Relaxed structures from a DFT study of an adlayer of C6H6 on Si-terminated C54-TiSi2(111)

They can include metastable forms and reference structures, such as a clean host or a free molecule. Learned potentials proposed many of the starting structures, and made any amorphous part.

A slab (C12H12Si64Ti32), relaxed in rev-vdW-DF2 with the first 40 atoms held:
120
Lattice="13.9682 0 0 -5.9337 13.0041 0 0 0 25" pbc="T T F"
Si 10.981 0.555 6
Si 1.509 2.181 6
Si 6.006 3.806 6
Si 10.502 5.432 6
Si 1.03 7.057 6
Si 5.526 8.683 6
Si -3.946 10.308 6
Si 0.551 11.934 6
Si 8.08 1.548 6.934
Si -1.392 3.174 6.934
Si 3.104 4.799 6.934
Si 7.601 6.425 6.934
Si -1.871 8.05 6.934
Si 2.625 9.676 6.934
Si 7.122 11.301 6.934
Si -2.35 12.927 6.934
Ti 13.449 0.798 7.256
Ti 3.977 2.423 7.256
Ti 8.473 4.049 7.256
Ti -0.999 5.674 7.256
Ti 3.498 7.3 7.256
Ti 7.994 8.925 7.256
Ti -1.478 10.551 7.256
Ti 3.019 12.176 7.256
Ti 6.051 0.165 8.19
Ti 10.548 1.791 8.19
Ti 1.076 3.416 8.19
Ti 5.572 5.042 8.19
Ti 10.068 6.667 8.19
Ti 0.597 8.293 8.19
Ti 5.093 9.918 8.19
Ti -4.379 11.544 8.19
Si 1.948 1.04 8.512
Si 6.445 2.666 8.512
Si 10.941 4.291 8.512
Si 1.469 5.917 8.512
Si 5.965 7.542 8.512
Si -3.506 9.168 8.512
Si 0.99 10.793 8.512
Si 5.486 12.419 8.512
Si 8.506 0.455 9.456
Si 13.001 2.082 9.457
Si 3.532 3.704 9.456
Si 8.028 5.332 9.456
Si -1.443 6.954 9.456
Si 3.052 8.581 9.457
Si 7.548 10.209 9.456
Si -1.925 11.832 9.457
Si 4.336 1.293 9.734
Si 8.833 2.922 9.741
Si -0.636 4.545 9.74
Si 3.856 6.171 9.738
Si 8.354 7.797 9.736
Si -1.12 9.421 9.737
Si 3.376 11.047 9.735
Si 7.873 12.675 9.737
Si 10.915 0.669 10.531
Si 1.436 2.294 10.526
Si 5.944 3.919 10.539
Si 10.435 5.542 10.535
Si 0.966 7.166 10.546
Si 5.46 8.793 10.543
Si -4.011 10.418 10.549
Si 0.483 12.043 10.543
Ti 6.815 1.526 11.134
Ti 11.314 3.154 11.144
Ti 1.842 4.776 11.135
Ti 6.339 6.406 11.135
Ti -3.134 8.028 11.133
Ti 1.361 9.655 11.134
Ti 5.857 11.282 11.137
Ti -3.614 12.911 11.138
Ti 13.37 0.938 11.908
Ti 3.897 2.563 11.894
Ti 8.393 4.192 11.907
Ti -1.081 5.813 11.899
Ti 3.412 7.438 11.903
Ti 7.908 9.066 11.896
Ti -1.565 10.688 11.902
Ti 2.928 12.314 11.899
Si 4.692 0.222 12.268
Si 9.182 1.851 12.272
Si -0.28 3.476 12.285
Si 4.213 5.101 12.271
Si 8.714 6.726 12.27
Si -0.762 8.348 12.269
Si 3.733 9.975 12.264
Si 8.235 11.597 12.252
Si 11.056 0.453 12.878
Si 1.603 2.096 12.883
Si 6.09 3.703 12.894
Si 10.594 5.349 12.897
Si 1.117 6.952 12.908
Si 5.612 8.584 12.902
Si -3.858 10.202 12.912
Si 0.635 11.832 12.904
H 7.813 8.003 15.461
H 6.615 5.827 15.583
H 11.762 1.977 15.679
C 8.367 7.088 15.682
H 6.929 12.751 15.681
C 13.465 0.652 15.782
C 12.847 1.906 15.786
C 7.694 5.865 15.755
H -3.692 8.092 15.809
C 0.884 0.556 15.904
C -0.353 3.066 15.91
H -0.835 4.046 15.898
C 9.748 7.139 15.882
H -4.565 12.582 15.891
C 1.655 1.717 16.023
C 1.035 2.972 16.028
C 8.401 4.693 16.032
H 2.741 1.644 16.111
H 7.877 3.737 16.082
H 1.639 3.878 16.11
C 9.781 4.744 16.241
C 10.456 5.967 16.162
H -2.433 6.01 16.322
H 10.333 3.829 16.465

A slab (C18H18Si64Ti32), relaxed in rev-vdW-DF2 with the first 40 atoms held:
132
Lattice="13.9682 0 0 -5.9337 13.0041 0 0 0 25" pbc="T T F"
Si 10.981 0.555 6
Si 1.509 2.181 6
Si 6.006 3.806 6
Si 10.502 5.432 6
Si 1.03 7.057 6
Si 5.526 8.683 6
Si -3.946 10.308 6
Si 0.551 11.934 6
Si 8.08 1.548 6.934
Si -1.392 3.174 6.934
Si 3.104 4.799 6.934
Si 7.601 6.425 6.934
Si -1.871 8.05 6.934
Si 2.625 9.676 6.934
Si 7.122 11.301 6.934
Si -2.35 12.927 6.934
Ti 13.449 0.798 7.256
Ti 3.977 2.423 7.256
Ti 8.473 4.049 7.256
Ti -0.999 5.674 7.256
Ti 3.498 7.3 7.256
Ti 7.994 8.925 7.256
Ti -1.478 10.551 7.256
Ti 3.019 12.176 7.256
Ti 6.051 0.165 8.19
Ti 10.548 1.791 8.19
Ti 1.076 3.416 8.19
Ti 5.572 5.042 8.19
Ti 10.068 6.667 8.19
Ti 0.597 8.293 8.19
Ti 5.093 9.918 8.19
Ti -4.379 11.544 8.19
Si 1.948 1.04 8.512
Si 6.445 2.666 8.512
Si 10.941 4.291 8.512
Si 1.469 5.917 8.512
Si 5.965 7.542 8.512
Si -3.506 9.168 8.512
Si 0.99 10.793 8.512
Si 5.486 12.419 8.512
Si 8.505 0.453 9.457
Si 13.003 2.08 9.457
Si 3.529 3.707 9.456
Si 8.028 5.331 9.456
Si -1.444 6.958 9.457
Si 3.053 8.581 9.456
Si 7.548 10.207 9.457
Si -1.924 11.834 9.456
Si 4.335 1.295 9.738
Si 8.833 2.919 9.735
Si -0.639 4.547 9.741
Si 3.859 6.171 9.736
Si 8.354 7.797 9.741
Si -1.118 9.422 9.735
Si 3.377 11.046 9.738
Si 7.873 12.672 9.735
Si 10.913 0.664 10.542
Si 1.444 2.293 10.535
Si 5.935 3.92 10.525
Si 10.439 5.544 10.539
Si 0.963 7.167 10.539
Si 5.46 8.791 10.541
Si -4.012 10.419 10.542
Si 0.485 12.044 10.549
Ti 6.816 1.532 11.137
Ti 11.312 3.152 11.135
Ti 1.841 4.779 11.139
Ti 6.338 6.402 11.136
Ti -3.133 8.032 11.136
Ti 1.362 9.655 11.134
Ti 5.856 11.279 11.132
Ti -3.614 12.907 11.135
Ti 13.361 0.937 11.898
Ti 3.898 2.564 11.906
Ti 8.392 4.189 11.895
Ti -1.078 5.817 11.907
Ti 3.414 7.441 11.895
Ti 7.907 9.064 11.907
Ti -1.561 10.692 11.896
Ti 2.933 12.316 11.9
Si 4.695 0.221 12.264
Si 9.186 1.85 12.27
Si -0.287 3.476 12.273
Si 4.217 5.101 12.268
Si 8.708 6.727 12.275
Si -0.757 8.35 12.265
Si 3.732 9.978 12.273
Si 8.229 11.603 12.262
Si 11.068 0.463 12.901
Si 1.589 2.078 12.886
Si 6.098 3.72 12.881
Si 10.586 5.33 12.895
Si 1.122 6.972 12.903
Si 5.606 8.585 12.904
Si -3.858 10.216 12.899
Si 0.641 11.833 12.912
H -2.924 7.86 15.436
H -1.405 9.83 15.38
H 7.35 11.828 15.403
H 2.243 4.218 15.502
H 3.806 6.154 15.492
H 4.865 11.784 15.505
C 3.308 4.059 15.683
C 4.186 5.146 15.676
C -1.868 7.742 15.693
C -1.014 8.847 15.653
H 6.243 5.786 15.834
C 5.439 10.908 15.813
C 6.834 10.931 15.756
H 3.112 1.917 15.888
C 3.798 2.767 15.888
C 5.554 4.94 15.868
H 1.01 9.557 15.905
C -1.368 6.485 16.038
C 0.342 8.694 15.952
C 5.165 2.559 16.085
C 6.044 3.646 16.071
H -2.034 5.62 16.066
C 7.567 9.806 16.138
H 8.658 9.823 16.088
H 5.548 1.548 16.235
H 7.114 3.484 16.213
C -0.014 6.332 16.346
C 0.842 7.436 16.299
H 3.685 9.742 16.29
C 4.777 9.76 16.252
H 1.9 7.316 16.541
H 0.374 5.351 16.625
C 5.51 8.637 16.642
C 6.905 8.66 16.584
H 7.481 7.784 16.892
H 4.994 7.745 17.001

A slab (C18H18Si64Ti32), relaxed in rev-vdW-DF2 with the first 40 atoms held:
132
Lattice="13.9682 0 0 -5.9337 13.0041 0 0 0 25" pbc="T T F"
Si 10.981 0.555 6
Si 1.509 2.181 6
Si 6.006 3.806 6
Si 10.502 5.432 6
Si 1.03 7.057 6
Si 5.526 8.683 6
Si -3.946 10.308 6
Si 0.551 11.934 6
Si 8.08 1.548 6.934
Si -1.392 3.174 6.934
Si 3.104 4.799 6.934
Si 7.601 6.425 6.934
Si -1.871 8.05 6.934
Si 2.625 9.676 6.934
Si 7.122 11.301 6.934
Si -2.35 12.927 6.934
Ti 13.449 0.798 7.256
Ti 3.977 2.423 7.256
Ti 8.473 4.049 7.256
Ti -0.999 5.674 7.256
Ti 3.498 7.3 7.256
Ti 7.994 8.925 7.256
Ti -1.478 10.551 7.256
Ti 3.019 12.176 7.256
Ti 6.051 0.165 8.19
Ti 10.548 1.791 8.19
Ti 1.076 3.416 8.19
Ti 5.572 5.042 8.19
Ti 10.068 6.667 8.19
Ti 0.597 8.293 8.19
Ti 5.093 9.918 8.19
Ti -4.379 11.544 8.19
Si 1.948 1.04 8.512
Si 6.445 2.666 8.512
Si 10.941 4.291 8.512
Si 1.469 5.917 8.512
Si 5.965 7.542 8.512
Si -3.506 9.168 8.512
Si 0.99 10.793 8.512
Si 5.486 12.419 8.512
Si 8.508 0.454 9.455
Si 13.003 2.082 9.457
Si 3.532 3.704 9.456
Si 8.028 5.331 9.457
Si -1.445 6.957 9.456
Si 3.051 8.581 9.458
Si 7.549 10.208 9.456
Si -1.926 11.833 9.456
Si 4.338 1.293 9.736
Si 8.833 2.921 9.742
Si -0.638 4.545 9.735
Si 3.856 6.17 9.739
Si 8.354 7.795 9.735
Si -1.119 9.422 9.74
Si 3.378 11.046 9.734
Si 7.875 12.674 9.741
Si 10.919 0.668 10.537
Si 1.443 2.291 10.538
Si 5.941 3.916 10.539
Si 10.434 5.542 10.539
Si 0.965 7.168 10.549
Si 5.46 8.792 10.543
Si -4.01 10.419 10.538
Si 0.481 12.047 10.525
Ti 6.817 1.525 11.136
Ti 11.314 3.155 11.14
Ti 1.842 4.778 11.133
Ti 6.337 6.404 11.134
Ti -3.135 8.028 11.138
Ti 1.362 9.659 11.139
Ti 5.858 11.281 11.135
Ti -3.612 12.907 11.14
Ti 13.37 0.939 11.907
Ti 3.893 2.563 11.894
Ti 8.392 4.19 11.907
Ti -1.081 5.815 11.895
Ti 3.412 7.439 11.903
Ti 7.906 9.066 11.895
Ti -1.556 10.691 11.908
Ti 2.939 12.316 11.893
Si 4.696 0.225 12.271
Si 9.185 1.851 12.276
Si -0.275 3.474 12.262
Si 4.211 5.101 12.277
Si 8.71 6.725 12.267
Si -0.762 8.348 12.267
Si 3.733 9.977 12.269
Si 8.226 11.603 12.273
Si 11.063 0.454 12.89
Si 1.602 2.09 12.901
Si 6.089 3.7 12.893
Si 10.591 5.35 12.902
Si 1.118 6.954 12.912
Si 5.612 8.586 12.903
Si -3.865 10.206 12.891
Si 0.645 11.849 12.879
H 11.67 3.042 15.299
H -0.57 4.832 15.388
H 6.506 6.373 15.424
H 8.211 8.184 15.418
H -3.088 12.565 15.52
H 4.507 1.414 15.586
C 12.686 2.804 15.624
C 4.832 0.382 15.738
C -0.311 3.807 15.668
C 7.542 6.149 15.694
C 8.5 7.165 15.685
C -2.034 12.347 15.704
H -2.344 10.214 15.845
C 6.186 0.099 15.935
H 12.262 0.708 15.93
H 6.919 0.909 15.94
C -1.614 11.026 15.876
C 13.02 1.493 15.967
C 0.997 3.497 16.047
H 7.16 4.051 16.036
C 7.91 4.845 16.029
C 9.827 6.875 16.008
H -3.388 7.667 15.991
H 1.76 4.279 16.067
C -0.261 10.741 16.075
C 0.673 11.78 16.1
H 0.069 9.707 16.194
H 1.733 11.559 16.242
C 10.196 5.57 16.345
C 0.358 1.182 16.352
C 1.331 2.184 16.389
C 9.236 4.555 16.357
H 0.617 0.157 16.623
H 9.523 3.535 16.624
H 11.231 5.344 16.607
H 2.352 1.942 16.693

A slab (C18H18Si64Ti32), relaxed in rev-vdW-DF2 with the first 40 atoms held:
132
Lattice="13.9682 0 0 -5.9337 13.0041 0 0 0 25" pbc="T T F"
Si 10.981 0.555 6
Si 1.509 2.181 6
Si 6.006 3.806 6
Si 10.502 5.432 6
Si 1.03 7.057 6
Si 5.526 8.683 6
Si -3.946 10.308 6
Si 0.551 11.934 6
Si 8.08 1.548 6.934
Si -1.392 3.174 6.934
Si 3.104 4.799 6.934
Si 7.601 6.425 6.934
Si -1.871 8.05 6.934
Si 2.625 9.676 6.934
Si 7.122 11.301 6.934
Si -2.35 12.927 6.934
Ti 13.449 0.798 7.256
Ti 3.977 2.423 7.256
Ti 8.473 4.049 7.256
Ti -0.999 5.674 7.256
Ti 3.498 7.3 7.256
Ti 7.994 8.925 7.256
Ti -1.478 10.551 7.256
Ti 3.019 12.176 7.256
Ti 6.051 0.165 8.19
Ti 10.548 1.791 8.19
Ti 1.076 3.416 8.19
Ti 5.572 5.042 8.19
Ti 10.068 6.667 8.19
Ti 0.597 8.293 8.19
Ti 5.093 9.918 8.19
Ti -4.379 11.544 8.19
Si 1.948 1.04 8.512
Si 6.445 2.666 8.512
Si 10.941 4.291 8.512
Si 1.469 5.917 8.512
Si 5.965 7.542 8.512
Si -3.506 9.168 8.512
Si 0.99 10.793 8.512
Si 5.486 12.419 8.512
Si 8.508 0.454 9.455
Si 13.003 2.082 9.457
Si 3.531 3.705 9.456
Si 8.028 5.332 9.457
Si -1.445 6.958 9.455
Si 3.051 8.582 9.457
Si 7.548 10.209 9.456
Si -1.925 11.834 9.456
Si 4.338 1.294 9.736
Si 8.833 2.921 9.741
Si -0.638 4.546 9.735
Si 3.856 6.171 9.739
Si 8.353 7.796 9.734
Si -1.118 9.423 9.74
Si 3.378 11.047 9.735
Si 7.875 12.675 9.741
Si 10.919 0.669 10.537
Si 1.444 2.291 10.538
Si 5.941 3.916 10.539
Si 10.434 5.542 10.538
Si 0.964 7.169 10.548
Si 5.46 8.793 10.542
Si -4.011 10.419 10.537
Si 0.482 12.047 10.527
Ti 6.817 1.526 11.135
Ti 11.313 3.156 11.139
Ti 1.842 4.779 11.133
Ti 6.337 6.405 11.133
Ti -3.135 8.029 11.137
Ti 1.361 9.659 11.139
Ti 5.858 11.281 11.135
Ti -3.613 12.908 11.138
Ti 13.369 0.94 11.906
Ti 3.892 2.564 11.894
Ti 8.392 4.191 11.907
Ti -1.082 5.816 11.894
Ti 3.412 7.44 11.902
Ti 7.906 9.067 11.894
Ti -1.557 10.692 11.907
Ti 2.937 12.317 11.894
Si 4.696 0.225 12.267
Si 9.185 1.852 12.276
Si -0.276 3.475 12.26
Si 4.21 5.103 12.277
Si 8.709 6.726 12.264
Si -0.763 8.35 12.269
Si 3.732 9.979 12.269
Si 8.226 11.605 12.274
Si 11.063 0.453 12.89
Si 1.6 2.092 12.901
Si 6.088 3.704 12.893
Si 10.589 5.353 12.901
Si 1.118 6.957 12.91
Si 5.611 8.589 12.9
Si -3.864 10.208 12.89
Si 0.643 11.851 12.884
H 11.604 3.133 15.271
H -0.626 4.913 15.344
H 6.465 6.436 15.404
H 8.154 8.262 15.371
H 4.429 1.556 15.498
H -3.181 12.72 15.471
C 12.616 2.894 15.608
C -0.375 3.892 15.643
C 4.744 0.527 15.686
C 7.502 6.225 15.679
C 8.451 7.25 15.655
C -2.131 12.498 15.676
C 6.093 0.24 15.91
H 12.176 0.807 15.948
H 6.833 1.044 15.897
H -2.461 10.375 15.887
C -1.724 11.181 15.898
C 12.939 1.587 15.977
C 0.928 3.581 16.038
C 7.88 4.93 16.037
C 9.781 6.976 15.984
H -3.441 7.774 15.952
H 7.137 4.13 16.056
H 1.695 4.359 16.051
C -0.377 10.892 16.122
C 0.566 11.924 16.124
C 10.16 5.681 16.343
H -0.057 9.86 16.282
H 1.622 11.698 16.288
C 0.272 1.276 16.379
C 1.251 2.272 16.406
C 9.209 4.657 16.372
H 11.197 5.468 16.61
H 0.523 0.254 16.671
H 2.267 2.029 16.723
H 9.504 3.645 16.656

A slab (C18H18Si64Ti32), relaxed in rev-vdW-DF2 with the first 40 atoms held:
132
Lattice="13.9682 0 0 -5.9337 13.0041 0 0 0 25" pbc="T T F"
Si 10.981 0.555 6
Si 1.509 2.181 6
Si 6.006 3.806 6
Si 10.502 5.432 6
Si 1.03 7.057 6
Si 5.526 8.683 6
Si -3.946 10.308 6
Si 0.551 11.934 6
Si 8.08 1.548 6.934
Si -1.392 3.174 6.934
Si 3.104 4.799 6.934
Si 7.601 6.425 6.934
Si -1.871 8.05 6.934
Si 2.625 9.676 6.934
Si 7.122 11.301 6.934
Si -2.35 12.927 6.934
Ti 13.449 0.798 7.256
Ti 3.977 2.423 7.256
Ti 8.473 4.049 7.256
Ti -0.999 5.674 7.256
Ti 3.498 7.3 7.256
Ti 7.994 8.925 7.256
Ti -1.478 10.551 7.256
Ti 3.019 12.176 7.256
Ti 6.051 0.165 8.19
Ti 10.548 1.791 8.19
Ti 1.076 3.416 8.19
Ti 5.572 5.042 8.19
Ti 10.068 6.667 8.19
Ti 0.597 8.293 8.19
Ti 5.093 9.918 8.19
Ti -4.379 11.544 8.19
Si 1.948 1.04 8.512
Si 6.445 2.666 8.512
Si 10.941 4.291 8.512
Si 1.469 5.917 8.512
Si 5.965 7.542 8.512
Si -3.506 9.168 8.512
Si 0.99 10.793 8.512
Si 5.486 12.419 8.512
Si 8.505 0.456 9.456
Si 13.002 2.082 9.457
Si 3.533 3.704 9.456
Si 8.028 5.332 9.457
Si -1.443 6.954 9.458
Si 3.051 8.582 9.457
Si 7.546 10.208 9.455
Si -1.924 11.831 9.456
Si 4.337 1.294 9.736
Si 8.833 2.921 9.741
Si -0.636 4.544 9.741
Si 3.857 6.17 9.739
Si 8.354 7.796 9.737
Si -1.12 9.418 9.737
Si 3.375 11.049 9.731
Si 7.875 12.673 9.739
Si 10.914 0.668 10.527
Si 1.44 2.295 10.527
Si 5.944 3.916 10.548
Si 10.435 5.54 10.539
Si 0.964 7.167 10.55
Si 5.463 8.793 10.549
Si -4.015 10.419 10.544
Si 0.479 12.047 10.531
Ti 6.817 1.524 11.134
Ti 11.314 3.153 11.142
Ti 1.844 4.777 11.137
Ti 6.341 6.405 11.137
Ti -3.135 8.027 11.137
Ti 1.359 9.659 11.136
Ti 5.86 11.284 11.139
Ti -3.612 12.91 11.137
Ti 13.378 0.939 11.906
Ti 3.902 2.562 11.897
Ti 8.391 4.191 11.902
Ti -1.081 5.813 11.901
Ti 3.415 7.434 11.903
Ti 7.906 9.066 11.898
Ti -1.564 10.688 11.894
Ti 2.93 12.312 11.901
Si 3.745 9.967 12.233
Si 4.696 0.221 12.278
Si 9.179 1.854 12.284
Si -0.277 3.476 12.278
Si 4.218 5.096 12.271
Si 8.714 6.728 12.268
Si -0.764 8.351 12.276
Si 8.235 11.598 12.266
Si 11.062 0.468 12.871
Si 1.607 2.093 12.884
Si 6.1 3.704 12.912
Si 10.59 5.347 12.901
Si 1.119 6.959 12.913
Si 5.617 8.575 12.912
Si -3.852 10.211 12.902
Si 0.633 11.823 12.889
H 3.16 8.98 15.513
H 11.769 2.523 15.594
H 4.508 11.067 15.616
H -0.511 4.35 15.725
C 2.669 9.937 15.703
H 12.489 0.149 15.799
C 12.824 2.284 15.751
C -0.198 3.309 15.823
H 0.694 9.073 15.807
H 9.508 9.468 15.797
C 3.425 11.111 15.759
C 13.229 0.95 15.855
H 7.873 7.6 15.905
C 1.285 9.99 15.869
H 9.321 0.252 16.032
C 0.611 0.639 16.026
C 1.153 2.999 15.993
H 1.895 3.8 16.036
C 8.94 7.399 16.027
C 9.86 8.447 15.959
H -2.024 9.013 16.017
C 2.798 12.337 15.993
C 1.558 1.664 16.092
C -2.742 8.192 16.09
C 0.656 11.217 16.099
H -5.006 12.601 16.097
H 2.616 1.423 16.216
C 9.387 6.094 16.243
H -0.428 11.26 16.227
C 1.413 12.39 16.165
H 6.854 0.345 16.338
H 8.669 5.273 16.291
C -2.295 6.888 16.308
C 10.753 5.84 16.39
H -1.226 6.689 16.414
H 11.1 4.82 16.569

A slab (C24H24Si64Ti32), relaxed in rev-vdW-DF2 with the first 40 atoms held:
144
Lattice="13.9682 0 0 -5.9337 13.0041 0 0 0 25" pbc="T T F"
Si 10.981 0.555 6
Si 1.509 2.181 6
Si 6.006 3.806 6
Si 10.502 5.432 6
Si 1.03 7.057 6
Si 5.526 8.683 6
Si -3.946 10.308 6
Si 0.551 11.934 6
Si 8.08 1.548 6.934
Si -1.392 3.174 6.934
Si 3.104 4.799 6.934
Si 7.601 6.425 6.934
Si -1.871 8.05 6.934
Si 2.625 9.676 6.934
Si 7.122 11.301 6.934
Si -2.35 12.927 6.934
Ti 13.449 0.798 7.256
Ti 3.977 2.423 7.256
Ti 8.473 4.049 7.256
Ti -0.999 5.674 7.256
Ti 3.498 7.3 7.256
Ti 7.994 8.925 7.256
Ti -1.478 10.551 7.256
Ti 3.019 12.176 7.256
Ti 6.051 0.165 8.19
Ti 10.548 1.791 8.19
Ti 1.076 3.416 8.19
Ti 5.572 5.042 8.19
Ti 10.068 6.667 8.19
Ti 0.597 8.293 8.19
Ti 5.093 9.918 8.19
Ti -4.379 11.544 8.19
Si 1.948 1.04 8.512
Si 6.445 2.666 8.512
Si 10.941 4.291 8.512
Si 1.469 5.917 8.512
Si 5.965 7.542 8.512
Si -3.506 9.168 8.512
Si 0.99 10.793 8.512
Si 5.486 12.419 8.512
Si 8.506 0.456 9.455
Si 13.002 2.081 9.457
Si 3.53 3.707 9.455
Si 8.027 5.332 9.457
Si -1.445 6.957 9.456
Si 3.051 8.583 9.457
Si 7.548 10.208 9.455
Si -1.924 11.834 9.457
Si 4.336 1.294 9.733
Si 8.833 2.921 9.742
Si -0.638 4.545 9.735
Si 3.858 6.172 9.742
Si 8.354 7.796 9.734
Si -1.118 9.423 9.742
Si 3.378 11.047 9.732
Si 7.875 12.674 9.741
Si 10.915 0.667 10.537
Si 1.443 2.291 10.538
Si 5.94 3.918 10.539
Si 10.436 5.542 10.539
Si 0.965 7.168 10.543
Si 5.461 8.793 10.537
Si -4.01 10.419 10.54
Si 0.484 12.044 10.537
Ti 6.816 1.528 11.136
Ti 11.313 3.155 11.138
Ti 1.841 4.778 11.137
Ti 6.338 6.406 11.139
Ti -3.134 8.03 11.137
Ti 1.362 9.658 11.137
Ti 5.858 11.281 11.136
Ti -3.614 12.908 11.137
Ti 13.368 0.939 11.906
Ti 3.891 2.566 11.892
Ti 8.392 4.19 11.907
Ti -1.083 5.817 11.893
Ti 3.417 7.441 11.908
Ti 7.909 9.068 11.891
Ti -1.558 10.691 11.907
Ti 2.932 12.319 11.891
Si 4.694 0.224 12.257
Si 9.183 1.852 12.28
Si -0.282 3.475 12.259
Si 4.208 5.102 12.279
Si 8.712 6.727 12.258
Si -0.765 8.353 12.278
Si 3.737 9.977 12.254
Si 8.226 11.604 12.278
Si 11.064 0.455 12.889
Si 1.595 2.098 12.901
Si 6.088 3.705 12.893
Si 10.589 5.35 12.901
Si 1.115 6.956 12.899
Si 5.615 8.605 12.899
Si -3.862 10.207 12.895
Si 0.638 11.853 12.9
H 11.508 3.13 15.242
H 6.625 6.506 15.212
H 3.287 11.562 15.233
H 4.168 1.74 15.255
H -0.768 4.952 15.289
H 8.394 8.252 15.305
H 1.664 9.68 15.264
H -3.367 12.842 15.255
C 4.492 0.755 15.601
C 12.52 2.924 15.599
C -0.495 3.946 15.619
C 7.617 6.256 15.596
C 8.613 7.235 15.642
C 2.688 9.52 15.61
C 3.603 10.576 15.586
C -2.344 12.692 15.607
C 5.811 0.559 16.016
H 12.123 0.839 15.994
H 6.521 1.39 15.993
C 12.869 1.637 16.012
C 0.808 3.678 16.043
H 7.118 4.19 15.976
H 1.557 4.474 16.044
C 7.898 4.954 16.015
C 4.923 10.368 15.99
H -2.632 10.595 16.039
H 5.644 11.189 15.95
C -1.928 11.43 16.039
C 9.892 6.909 16.098
H 2.377 7.432 16.066
H -3.292 7.671 16.121
C 3.091 8.259 16.052
C 0.202 1.369 16.441
C 5.326 9.105 16.43
C 0.292 12.301 16.448
C 1.157 2.389 16.455
C 9.175 4.628 16.475
C 10.173 5.605 16.515
C 4.408 8.052 16.466
C -0.612 11.235 16.463
H 6.357 8.939 16.75
H 0.475 0.362 16.766
H 2.173 2.177 16.791
H 9.396 3.61 16.803
H 4.724 7.066 16.815
H -0.287 10.25 16.805
H 1.321 12.145 16.778
H 11.171 5.349 16.875

A slab (C24H24Si64Ti32), relaxed in rev-vdW-DF2 with the first 40 atoms held:
144
Lattice="13.9682 0 0 -5.9337 13.0041 0 0 0 25" pbc="T T F"
Si 10.981 0.555 6
Si 1.509 2.181 6
Si 6.006 3.806 6
Si 10.502 5.432 6
Si 1.03 7.057 6
Si 5.526 8.683 6
Si -3.946 10.308 6
Si 0.551 11.934 6
Si 8.08 1.548 6.934
Si -1.392 3.174 6.934
Si 3.104 4.799 6.934
Si 7.601 6.425 6.934
Si -1.871 8.05 6.934
Si 2.625 9.676 6.934
Si 7.122 11.301 6.934
Si -2.35 12.927 6.934
Ti 13.449 0.798 7.256
Ti 3.977 2.423 7.256
Ti 8.473 4.049 7.256
Ti -0.999 5.674 7.256
Ti 3.498 7.3 7.256
Ti 7.994 8.925 7.256
Ti -1.478 10.551 7.256
Ti 3.019 12.176 7.256
Ti 6.051 0.165 8.19
Ti 10.548 1.791 8.19
Ti 1.076 3.416 8.19
Ti 5.572 5.042 8.19
Ti 10.068 6.667 8.19
Ti 0.597 8.293 8.19
Ti 5.093 9.918 8.19
Ti -4.379 11.544 8.19
Si 1.948 1.04 8.512
Si 6.445 2.666 8.512
Si 10.941 4.291 8.512
Si 1.469 5.917 8.512
Si 5.965 7.542 8.512
Si -3.506 9.168 8.512
Si 0.99 10.793 8.512
Si 5.486 12.419 8.512
Si 8.508 0.455 9.456
Si 13.003 2.081 9.457
Si 3.532 3.706 9.456
Si 8.028 5.332 9.457
Si -1.444 6.957 9.456
Si 3.053 8.583 9.457
Si 7.549 10.208 9.456
Si -1.923 11.834 9.457
Si 4.337 1.294 9.734
Si 8.833 2.92 9.742
Si -0.639 4.545 9.734
Si 3.858 6.172 9.741
Si 8.354 7.796 9.734
Si -1.117 9.423 9.741
Si 3.379 11.047 9.734
Si 7.875 12.674 9.742
Si 10.916 0.666 10.54
Si 1.444 2.29 10.538
Si 5.94 3.917 10.539
Si 10.436 5.541 10.538
Si 0.965 7.168 10.539
Si 5.461 8.792 10.538
Si -4.011 10.419 10.54
Si 0.486 12.043 10.538
Ti 6.817 1.527 11.135
Ti 11.313 3.154 11.139
Ti 1.841 4.778 11.135
Ti 6.338 6.405 11.139
Ti -3.134 8.029 11.136
Ti 1.363 9.656 11.139
Ti 5.859 11.28 11.136
Ti -3.613 12.908 11.139
Ti 13.369 0.938 11.907
Ti 3.893 2.565 11.894
Ti 8.394 4.189 11.907
Ti -1.082 5.817 11.893
Ti 3.419 7.439 11.907
Ti 7.91 9.068 11.893
Ti -1.557 10.691 11.907
Ti 2.935 12.318 11.893
Si 4.697 0.223 12.256
Si 9.185 1.85 12.28
Si -0.279 3.475 12.257
Si 4.208 5.101 12.28
Si 8.715 6.726 12.257
Si -0.767 8.353 12.281
Si 3.738 9.977 12.258
Si 8.227 11.604 12.28
Si 11.066 0.453 12.894
Si 1.599 2.097 12.9
Si 6.09 3.708 12.893
Si 10.592 5.348 12.9
Si 1.114 6.956 12.892
Si 5.615 8.599 12.901
Si -3.86 10.206 12.894
Si 0.641 11.85 12.9
H 11.647 3.089 15.238
H 1.695 9.639 15.238
H 4.277 1.669 15.275
H -0.634 4.916 15.303
H 6.657 6.321 15.25
H 8.319 8.171 15.29
H 3.431 11.419 15.318
H -3.297 12.804 15.263
C 4.581 0.675 15.614
C -1.312 2.886 15.604
C -0.362 3.911 15.635
C 7.672 6.134 15.607
C 8.608 7.171 15.623
C 2.698 9.407 15.605
C 3.675 10.405 15.645
C -2.276 12.631 15.613
C 5.896 0.448 16.026
H 12.263 0.797 15.987
H 6.623 1.264 16.008
C 13.006 1.598 16.016
H 7.311 4.042 16.003
C 8.043 4.853 16.021
C 9.917 6.924 16.045
H 2.246 7.328 15.975
H -3.314 7.731 16.041
C 3.011 8.108 16.01
H -2.609 10.538 16.03
C -1.887 11.358 16.035
C 0.939 3.645 16.069
H 1.686 4.442 16.077
C 4.967 10.101 16.08
H 5.736 10.878 16.096
C 0.351 12.178 16.447
C 0.336 1.333 16.457
C 1.287 2.356 16.481
C 9.349 4.607 16.451
C 10.287 5.642 16.459
C 4.301 7.804 16.451
C 5.279 8.801 16.485
C -0.575 11.132 16.455
H 0.609 0.327 16.782
H 2.301 2.147 16.826
H 9.638 3.606 16.777
H 11.307 5.448 16.794
H 4.545 6.788 16.768
H 6.286 8.562 16.83
H -0.271 10.137 16.788
H 1.377 11.999 16.774
